Relaxed structures from a DFT study of these cases:
- a Si dangling bond (backed by three C) with added Cl near the interface of SiO2 on the polar faces of 4H-SiC
- a Si dangling bond (backed by three C) near the interface of SiO2 on the polar faces of 4H-SiC

They can include metastable forms and reference structures, such as a clean host or a free molecule. Learned potentials proposed many of the starting structures, and made any amorphous part.

A periodic cell (C91ClH7O63Si120, charge +2), relaxed in r2SCAN:
282
Lattice="11.0972 0 0 -0.4268 11.089 0 -0.8096 0.6209 25.9901" pbc="T T T"
C 4.052 4.635 0.497
C 4.923 1.635 0.631
C 3.165 7.625 0.614
C 10.845 0.11 0.746
C 7.956 1.043 0.711
C 1.877 2.383 0.742
C 0.956 5.294 0.697
C 6.155 6.862 0.687
C 8.274 9.027 0.689
C 2.311 10.562 0.739
C 10.004 3.048 0.767
C 7.021 3.887 0.762
C 9.181 6.059 0.782
C 0.179 8.29 0.785
C 5.295 9.816 0.765
Si 3.616 2.901 1.218
Si 2.747 5.861 1.156
Si 7.021 10.324 1.248
Si 6.578 2.175 1.332
Si 5.726 5.133 1.281
Si 7.841 7.332 1.34
Si 4.868 8.088 1.317
Si 1.892 8.824 1.326
Si 4.022 11.046 1.343
Si 1.45 0.662 1.361
Si 0.59 3.575 1.369
Si 8.725 4.312 1.372
Si -0.233 6.599 1.425
Si 9.973 9.505 1.363
Si 9.625 1.364 1.479
C 3.609 2.895 3.15
C 2.737 5.84 3.112
C 1.459 0.667 3.245
C 6.585 2.146 3.22
C 0.608 3.607 3.248
C 8.725 4.354 3.246
C 5.718 5.108 3.183
C 7.869 7.315 3.22
C 4.868 8.069 3.203
C 1.895 8.804 3.217
C 9.993 9.519 3.246
C 7.025 10.309 3.174
C 4.025 11.033 3.226
C 9.593 1.385 3.316
C -0.231 6.569 3.272
Si 6.157 0.427 3.849
Si 3.172 1.178 3.845
Si 5.295 3.385 3.83
Si 2.328 4.125 3.81
Si 7.424 5.592 3.843
Si 4.436 6.34 3.812
Si 1.488 7.075 3.841
Si 6.577 8.572 3.823
Si 0.199 1.894 3.909
Si 8.286 2.63 3.877
Si 10.432 4.842 3.879
Si 9.569 7.808 3.879
Si 3.594 9.308 3.853
Si 0.609 10.028 3.87
Si 8.713 10.751 3.886
C 6.157 0.411 5.743
C 5.3 3.375 5.731
C 2.331 4.121 5.725
C 7.429 5.591 5.735
C 4.44 6.339 5.716
C 1.481 7.071 5.737
C 6.577 8.562 5.722
C 3.595 9.3 5.748
C 3.172 1.168 5.75
C 0.19 1.893 5.785
C 8.284 2.627 5.758
C 10.431 4.846 5.758
C 9.573 7.804 5.76
C 0.61 10.027 5.765
C 8.712 10.751 5.768
Si 1.472 0.664 6.4
Si 9.569 1.392 6.38
Si 6.574 2.13 6.371
Si 3.601 2.886 6.382
Si 0.628 3.623 6.376
Si 8.716 4.355 6.364
Si 5.717 5.103 6.352
Si 2.75 5.838 6.376
Si -0.227 6.573 6.366
Si 7.853 7.322 6.354
Si 4.871 8.062 6.363
Si 1.896 8.794 6.385
Si 10.001 9.528 6.393
Si 7.003 10.272 6.389
Si 4.025 11.02 6.386
C 8.715 4.353 8.24
C 5.707 5.108 8.235
C -0.229 6.58 8.242
C 7.843 7.332 8.227
C 1.465 0.668 8.291
C 9.563 1.39 8.254
C 6.565 2.122 8.253
C 3.597 2.883 8.283
C 0.63 3.626 8.257
C 2.742 5.84 8.274
C 4.867 8.062 8.258
C 1.891 8.796 8.276
C 9.995 9.535 8.276
C 6.997 10.277 8.279
C 4.018 11.017 8.283
Si 6.977 3.851 8.834
Si 9.144 6.11 8.82
Si 7.862 0.912 8.916
Si 4.868 1.645 8.943
Si 1.896 2.397 8.932
Si 10.027 3.104 8.856
Si 4.016 4.604 8.921
Si 1.04 5.342 8.914
Si 6.146 6.826 8.883
Si 3.172 7.561 8.92
Si 0.184 8.299 8.902
Si 8.282 9.042 8.903
Si 5.293 9.778 8.924
Si 2.318 10.517 8.924
Si -0.676 11.263 8.913
C 10.038 3.093 10.72
C 6.962 3.843 10.682
C 9.131 6.119 10.663
C 7.865 0.919 10.821
C 1.89 2.409 10.837
C 4.012 4.61 10.83
C 1.03 5.343 10.823
C 6.138 6.826 10.771
C 3.168 7.565 10.826
C 0.172 8.297 10.79
C 8.275 9.043 10.794
C 5.289 9.777 10.826
C 2.309 10.519 10.815
C -0.685 11.275 10.802
C 4.862 1.644 10.87
Si 8.702 4.359 11.106
Si 1.451 0.678 11.429
Si 5.745 5.093 11.393
Si -0.295 6.563 11.389
Si 7.844 7.301 11.387
Si 1.87 8.797 11.44
Si 9.989 9.546 11.411
Si 6.997 10.28 11.449
Si 9.568 1.428 11.473
Si 6.588 2.158 11.457
Si 3.583 2.901 11.518
Si 0.586 3.627 11.484
Si 2.735 5.848 11.478
Si 4.876 8.055 11.476
Si 4.004 10.993 11.501
C 8.728 4.327 12.828
C 1.463 0.676 13.279
C 5.798 5.067 13.26
C -0.333 6.536 13.272
C 7.853 7.265 13.269
C 1.85 8.782 13.324
C 9.993 9.559 13.278
C 7 10.276 13.327
C 9.574 1.452 13.443
C 6.613 2.16 13.373
C 0.557 3.631 13.44
C 2.748 5.864 13.401
C 4.894 8.036 13.407
C 4.006 10.963 13.421
C 3.577 2.914 13.47
Si 7.61 5.437 13.806
Si 9.53 7.822 13.848
Si 8.336 2.88 13.902
Si 10.17 4.799 13.871
Si 1.355 7.068 13.893
Si 0.591 10.05 13.917
Si 8.701 10.783 13.949
Si 6.154 0.424 13.996
Si 3.153 1.142 13.984
Si 0.215 1.876 14.03
Si 5.35 3.397 13.964
Si 4.541 6.282 13.957
Si 6.618 8.532 13.978
Si 2.246 4.188 14.095
Si 3.539 9.191 14.071
C 8.691 4.422 15.155
O 9.333 7.946 15.452
O 6.066 0.448 15.609
O 2.964 1.027 15.609
O 5.604 3.581 15.575
O 4.819 6.088 15.567
O 6.875 8.622 15.613
O 0.651 10.238 15.551
O 8.679 10.546 15.576
O 0.442 1.675 15.682
O 2.08 4.461 15.709
O 3.338 8.861 15.667
Cl 0.766 7.186 15.855
H 8.668 4.47 16.24
Si 8.38 9.047 16.156
Si 1.542 0.552 16.257
Si 5.245 4.837 16.537
H 10.443 1.776 17.147
Si 6.285 0.783 17.172
Si 2.531 5.055 17.173
Si 3.186 8.213 17.181
O 7.496 1.846 17.286
O 2.837 6.633 17.34
O 3.969 4.35 17.399
O 6.317 5.264 17.656
O 8.762 8.981 17.698
O 4.944 1.451 17.802
O 4.666 8.335 17.771
O 1.277 11.481 17.844
O 6.238 10.471 17.906
O 10.042 1.524 17.99
O 2.131 9.051 18.087
Si 8.636 2.182 18.389
O 1.573 4.533 18.362
O 8.78 3.802 18.503
O 9.017 6.5 18.68
Si 5.697 9.142 18.676
Si 8.45 7.998 18.944
Si 1.54 10.294 18.952
O 6.844 8.08 19.08
Si 4.614 2.225 19.199
Si 5.935 5.046 19.264
O 3.045 2.579 19.356
O 5.553 3.491 19.462
Si 8.759 5.101 19.473
Si 1.925 3.675 19.707
H 4.871 5.944 19.704
O 0.123 10.021 19.665
O 8.151 1.494 19.775
O 4.975 9.608 20.024
O 7.286 5.266 20.127
O 0.562 2.979 20.239
O 2.577 10.644 20.164
O 9.118 8.591 20.273
O 5.019 1.183 20.358
O 9.851 4.882 20.637
Si 4.112 10.776 20.699
Si -0.968 9.721 20.816
O 2.454 4.653 20.919
Si 8.676 1.186 21.267
Si -0.498 3.608 21.305
O 9.271 11.011 21.284
O 9.523 2.495 21.736
O 1.054 6.719 21.754
O -0.215 9.068 22.099
O 7.373 0.929 22.222
Si 1.647 5.268 22.185
O 4.525 10.663 22.264
O 0.406 4.24 22.521
Si 0.192 7.661 22.746
Si 5.638 11.534 23.069
O 9.955 6.818 23.186
O 2.516 5.547 23.529
O 5.24 1.588 23.837
O 8.816 4.469 24.091
O 1.124 7.92 24.058
O 4.091 3.708 24.213
O 9.757 2.033 24.309
O 5.086 5.986 24.312
O 3.933 8.179 24.261
O 6.682 8.245 24.273
O 2.391 10.116 24.326
O 8.716 10.364 24.324
O 6.167 10.668 24.324
O -0.002 11.242 24.318
O 2.621 1.585 24.351
Si 9.58 5.885 24.434
Si 3.674 5.186 24.593
Si 4.073 2.209 24.726
Si 2.436 8.559 24.745
Si 5.32 7.514 24.8
Si 7.318 9.672 24.818
Si 1.499 11.32 24.878
Si 9.631 11.624 24.862
Si 8.79 3.124 25.023
O 7.437 2.142 25.318
O -0.113 5.687 25.279
O 8.553 6.774 25.348
H 0.986 3.016 25.636
H 6.242 4.494 25.657
H -0.65 8.862 25.68
H 4.453 10.444 25.662

A periodic cell (C91ClH7O63Si120, charge +1, net moment 1 μB), relaxed in r2SCAN:
282
Lattice="11.0972 0 0 -0.4268 11.089 0 -0.8096 0.6209 25.9901" pbc="T T T"
C 4.053 4.633 0.499
C 4.924 1.632 0.634
C 3.164 7.622 0.618
C 10.844 0.108 0.749
C 7.954 1.04 0.719
C 1.878 2.38 0.745
C 0.96 5.295 0.708
C 6.153 6.861 0.69
C 8.272 9.024 0.692
C 2.31 10.558 0.743
C 10.005 3.047 0.771
C 7.023 3.885 0.765
C 9.178 6.06 0.793
C 0.177 8.286 0.789
C 5.295 9.813 0.768
Si 3.617 2.897 1.22
Si 2.746 5.854 1.158
Si 6.583 2.172 1.335
Si 5.728 5.129 1.283
Si 7.844 7.324 1.341
Si 4.868 8.084 1.32
Si 1.89 8.818 1.329
Si 7.023 10.32 1.253
Si 4.024 11.042 1.346
Si 1.451 0.658 1.364
Si 0.593 3.574 1.37
Si 8.727 4.311 1.375
Si -0.233 6.589 1.424
Si 9.975 9.499 1.365
Si 9.625 1.361 1.481
C 2.738 5.838 3.115
C 1.458 0.664 3.247
C 6.584 2.145 3.223
C 3.609 2.893 3.152
C 0.608 3.604 3.25
C 8.725 4.351 3.249
C 5.718 5.106 3.185
C 7.867 7.313 3.223
C 4.867 8.067 3.205
C 1.894 8.801 3.22
C 9.991 9.517 3.248
C 7.024 10.307 3.177
C 4.024 11.031 3.228
C 9.592 1.383 3.318
C -0.232 6.567 3.275
Si 6.158 0.424 3.85
Si 3.173 1.175 3.846
Si 5.296 3.382 3.831
Si 2.329 4.121 3.811
Si 7.425 5.589 3.844
Si 4.436 6.337 3.813
Si 1.486 7.07 3.842
Si 6.578 8.568 3.825
Si 0.199 1.891 3.91
Si 8.286 2.627 3.878
Si 10.433 4.839 3.88
Si 9.57 7.803 3.879
Si 3.594 9.304 3.854
Si 0.608 10.024 3.87
Si 8.714 10.747 3.887
C 6.156 0.41 5.744
C 5.299 3.373 5.733
C 2.33 4.119 5.725
C 7.428 5.589 5.736
C 4.439 6.337 5.718
C 1.48 7.069 5.738
C 6.575 8.56 5.724
C 3.593 9.298 5.749
C 3.171 1.167 5.751
C 0.189 1.891 5.786
C 8.283 2.625 5.759
C 10.43 4.844 5.76
C 9.572 7.802 5.761
C 0.609 10.025 5.766
C 8.71 10.749 5.769
Si 1.47 0.662 6.399
Si 9.567 1.389 6.38
Si 6.572 2.129 6.37
Si 3.6 2.885 6.381
Si 0.627 3.622 6.376
Si 8.715 4.353 6.364
Si 5.715 5.103 6.353
Si 2.749 5.837 6.376
Si -0.229 6.572 6.366
Si 7.851 7.321 6.354
Si 4.87 8.06 6.363
Si 1.895 8.792 6.384
Si 9.998 9.526 6.392
Si 7.002 10.271 6.388
Si 4.023 11.019 6.385
C 8.714 4.351 8.24
C 5.707 5.105 8.236
C -0.23 6.578 8.242
C 7.842 7.329 8.228
C 1.464 0.666 8.291
C 9.562 1.387 8.253
C 6.564 2.12 8.253
C 3.597 2.881 8.283
C 0.629 3.624 8.256
C 2.741 5.838 8.274
C 4.866 8.06 8.258
C 1.89 8.793 8.275
C 9.994 9.533 8.276
C 6.996 10.275 8.279
C 4.017 11.015 8.283
Si 6.975 3.85 8.833
Si 9.142 6.108 8.819
Si 7.86 0.911 8.913
Si 4.866 1.644 8.941
Si 1.894 2.396 8.929
Si 10.025 3.102 8.853
Si 4.014 4.603 8.919
Si 1.037 5.34 8.912
Si 6.144 6.825 8.882
Si 3.17 7.56 8.918
Si 0.182 8.298 8.9
Si 8.28 9.041 8.901
Si 5.292 9.777 8.921
Si 2.316 10.516 8.921
Si -0.678 11.261 8.911
C 10.036 3.092 10.716
C 6.962 3.84 10.682
C 9.13 6.115 10.663
C 7.864 0.916 10.819
C 1.889 2.406 10.836
C 4.011 4.607 10.83
C 1.029 5.34 10.822
C 6.137 6.823 10.772
C 3.167 7.562 10.825
C 0.171 8.294 10.789
C 8.275 9.041 10.793
C 5.289 9.775 10.825
C 2.308 10.516 10.814
C -0.686 11.271 10.801
C 4.861 1.642 10.868
Si 8.706 4.353 11.104
Si 1.452 0.673 11.424
Si 5.747 5.088 11.389
Si -0.294 6.559 11.385
Si 7.845 7.296 11.383
Si 1.871 8.793 11.434
Si 9.989 9.542 11.406
Si 6.998 10.276 11.444
Si 9.569 1.424 11.464
Si 6.589 2.154 11.451
Si 3.582 2.896 11.512
Si 0.586 3.622 11.477
Si 2.735 5.843 11.472
Si 4.876 8.051 11.47
Si 4.004 10.989 11.495
C 8.721 4.33 12.826
C 1.46 0.674 13.277
C 5.794 5.067 13.26
C -0.334 6.535 13.271
C 7.85 7.266 13.269
C 1.848 8.78 13.322
C 9.991 9.558 13.276
C 6.998 10.275 13.325
C 9.571 1.452 13.44
C 6.611 2.159 13.371
C 0.554 3.629 13.438
C 2.746 5.862 13.399
C 4.891 8.035 13.406
C 4.004 10.962 13.419
C 3.574 2.912 13.468
Si 7.609 5.434 13.8
Si 9.53 7.819 13.841
Si 8.336 2.877 13.893
Si 10.169 4.795 13.863
Si 4.54 6.279 13.95
Si 1.355 7.064 13.884
Si 0.59 10.046 13.909
Si 8.701 10.781 13.94
Si 6.154 0.421 13.987
Si 3.152 1.139 13.976
Si 0.213 1.873 14.021
Si 5.348 3.394 13.956
Si 6.618 8.529 13.97
Si 2.245 4.184 14.086
Si 3.539 9.19 14.062
C 8.693 4.416 15.151
O 9.337 7.945 15.448
O 0.65 10.234 15.547
O 6.067 0.445 15.605
O 2.962 1.024 15.606
O 5.598 3.575 15.572
O 4.813 6.086 15.565
O 6.875 8.62 15.61
O 8.679 10.545 15.571
O 0.438 1.671 15.678
O 2.084 4.457 15.705
O 3.337 8.864 15.664
Cl 0.771 7.183 15.853
Si 8.38 9.045 16.146
Si 1.539 0.549 16.247
H 8.671 4.46 16.237
Si 5.242 4.833 16.528
H 10.432 1.761 17.127
Si 6.28 0.785 17.164
Si 2.533 5.055 17.165
Si 3.185 8.212 17.171
O 7.489 1.849 17.289
O 2.84 6.633 17.343
O 3.97 4.351 17.401
O 6.317 5.258 17.649
O 8.758 8.98 17.691
O 4.939 1.454 17.794
O 4.666 8.334 17.764
O 1.274 11.477 17.838
O 6.231 10.477 17.91
O 10.039 1.522 17.978
O 2.135 9.05 18.087
Si 8.636 2.179 18.385
O 1.574 4.535 18.357
O 8.781 3.799 18.507
O 9.013 6.499 18.68
Si 5.693 9.143 18.671
Si 8.447 7.999 18.937
Si 1.539 10.294 18.946
O 6.841 8.083 19.079
Si 4.609 2.224 19.192
Si 5.93 5.044 19.255
O 3.041 2.578 19.355
O 5.547 3.491 19.463
Si 8.755 5.1 19.473
Si 1.923 3.678 19.702
H 4.869 5.944 19.695
O 0.125 10.018 19.665
O 8.157 1.488 19.773
O 4.967 9.602 20.021
O 7.28 5.264 20.122
O 0.558 2.983 20.231
O 2.575 10.647 20.161
O 5.02 1.18 20.347
O 9.117 8.592 20.266
O 9.845 4.883 20.64
Si 4.111 10.775 20.695
Si -0.966 9.716 20.815
O 2.453 4.652 20.916
Si 8.678 1.182 21.267
Si -0.499 3.608 21.304
O 9.273 11.007 21.282
O 9.525 2.492 21.732
O 1.052 6.714 21.755
O -0.216 9.058 22.096
O 7.371 0.928 22.217
Si 1.65 5.264 22.188
O 4.527 10.665 22.259
O 0.41 4.234 22.517
Si 0.191 7.654 22.753
Si 5.638 11.534 23.072
O 9.957 6.811 23.192
O 2.52 5.542 23.527
O 5.238 1.589 23.833
O 8.821 4.465 24.091
O 1.127 7.915 24.058
O 4.088 3.705 24.214
O 9.758 2.032 24.31
O 5.084 5.985 24.312
O 3.931 8.176 24.263
O 6.675 8.248 24.271
O 2.386 10.111 24.326
O 8.714 10.366 24.325
O 6.168 10.669 24.323
O -0.002 11.242 24.32
O 2.624 1.579 24.352
Si 9.582 5.882 24.448
Si 3.675 5.183 24.601
Si 4.073 2.207 24.733
Si 5.318 7.512 24.807
Si 2.435 8.556 24.754
Si 7.317 9.67 24.825
Si 1.498 11.317 24.885
Si 9.63 11.623 24.87
Si 8.791 3.123 25.03
O 7.439 2.142 25.318
O -0.108 5.673 25.279
O 8.546 6.769 25.347
H 0.986 3.013 25.639
H 6.244 4.494 25.66
H -0.652 8.859 25.684
H 4.452 10.442 25.666
